Relaxed structures: P63mc MgTe(10-10) on Fm-3m Na2Te(111)

2 cells of MgTe(10-10) on 3 of Na2Te(111), with [1-213] along [1-21]; the film is strained by +3.0% and −2.9% in the plane and +0.2% along its normal. The learned potential PET-MAD placed the film on the substrate, for up to three pairs of terminations. DFT then relaxed up to 6 Å on each side of the interface, with the rest of the substrate held and the rest of the film rigid, and the same atoms of each slab alone.

The interface (20 Mg, 30 Na and 35 Te atoms), relaxed in r2SCAN+rVV10:
85
Lattice="0 8.8469 0 -7.6616 -4.4234 0 0 0 51.2" pbc="T T F"
Na -5.106 -2.946 6.582
Na -7.659 1.477 6.582
Na -2.552 1.477 6.582
Te -7.657 -1.472 7.452
Te -2.55 -1.472 7.452
Te -5.104 2.951 7.452
Na -7.655 -4.418 8.552
Na -5.101 0.006 8.552
Na -2.547 4.429 8.552
Na -5.112 2.946 10.614
Na -0.004 2.945 10.614
Na -2.558 7.369 10.614
Te -5.108 0 11.663
Te 0 0 11.663
Te -2.554 4.423 11.663
Na -5.108 -2.949 12.706
Na -2.554 1.475 12.706
Na 0 5.898 12.706
Na -5.108 0 14.791
Na 0 0 14.791
Na -2.554 4.423 14.791
Te -5.108 -2.949 15.834
Te -2.554 1.475 15.834
Te 0 5.898 15.834
Na -2.554 -1.475 16.876
Na -5.108 2.949 16.876
Na 0 2.949 16.876
Na -5.108 -2.949 18.961
Na -2.554 1.475 18.961
Na 0 5.898 18.961
Te -2.554 -1.474 20.004
Te -5.108 2.949 20.004
Te 0 2.949 20.004
Na -2.548 4.411 20.845
Na -5.076 0.036 21.077
Na -0.028 8.827 21.071
Na -5.138 2.979 23.133
Na -7.561 -1.534 23.174
Na -2.516 7.349 23.172
Te -2.547 4.357 23.765
Te -4.932 0.183 24.319
Te -0.046 8.699 24.474
Na -2.359 1.81 25.287
Na -0.221 5.481 25.298
Na -4.861 5.814 25.351
Mg -5.055 0.71 27.21
Mg -0.86 8.165 27.236
Te -6.705 -1.468 27.449
Te -2.494 5.87 27.535
Te -2.587 1.13 28.483
Te -6.146 3.092 28.491
Mg -1.329 3.692 28.757
Mg -4.966 5.696 28.798
Mg -6.887 2.408 31.148
Mg -3.057 0.207 31.164
Te -4.473 -2.219 31.333
Te -0.644 4.409 31.326
Mg -6.917 -2.047 32.578
Te -0.663 -0.064 32.569
Te -4.494 2.148 32.569
Mg -3.086 4.588 32.578
Te -6.411 -1.17 35.18
Mg -5.001 1.269 35.171
Te -2.58 5.465 35.18
Mg -1.17 7.904 35.171
Te -2.579 1.042 36.52
Te -6.409 3.253 36.52
Mg -1.171 3.482 36.529
Mg -5.002 5.694 36.529
Te -4.495 -2.276 39.131
Mg -3.086 0.163 39.121
Mg -6.916 2.375 39.121
Te -0.664 4.359 39.131
Mg -6.943 -2.09 40.415
Mg -3.112 4.545 40.415
Te -0.685 -0.101 40.51
Te -4.516 2.111 40.51
Te -6.46 -1.259 43.055
Te -2.629 5.377 43.055
Mg -5.014 1.258 43.186
Mg -1.183 7.893 43.186
Mg -1.454 2.988 43.75
Mg -5.284 5.2 43.75
Te -2.715 0.815 44.637
Te -6.546 3.026 44.637

The strained slab of P63mc MgTe(10-10) alone (20 Mg and 20 Te atoms), relaxed in r2SCAN+rVV10:
40
Lattice="0 8.8469 0 -7.6616 -4.4234 0 0 0 30.72" pbc="T T F"
Te -6.539 -1.394 6.573
Te -2.708 5.24 6.573
Mg -5.277 0.78 7.46
Mg -1.444 7.413 7.457
Mg -1.176 3.471 8.023
Mg -5.007 5.684 8.024
Te -2.62 0.953 8.154
Te -6.45 3.167 8.155
Te -4.51 -2.31 10.703
Te -0.68 4.325 10.702
Mg -3.105 0.122 10.793
Mg -6.936 2.333 10.793
Mg -6.911 -2.046 12.087
Te -0.657 -0.063 12.079
Te -4.487 2.149 12.079
Mg -3.08 4.589 12.087
Te -6.404 -1.168 14.69
Mg -4.994 1.27 14.68
Te -2.573 5.467 14.69
Mg -1.163 7.906 14.68
Te -2.572 1.043 16.029
Te -6.403 3.255 16.029
Mg -1.164 3.483 16.038
Mg -4.995 5.695 16.038
Te -4.489 -2.274 18.641
Mg -3.079 0.165 18.631
Mg -6.91 2.376 18.631
Te -0.658 4.361 18.641
Mg -6.936 -2.088 19.925
Mg -3.105 4.547 19.925
Te -0.678 -0.099 20.019
Te -4.509 2.113 20.019
Te -6.453 -1.257 22.564
Te -2.622 5.378 22.564
Mg -5.007 1.259 22.695
Mg -1.176 7.895 22.695
Mg -1.447 2.99 23.259
Mg -5.278 5.202 23.259
Te -2.709 0.816 24.147
Te -6.539 3.028 24.147
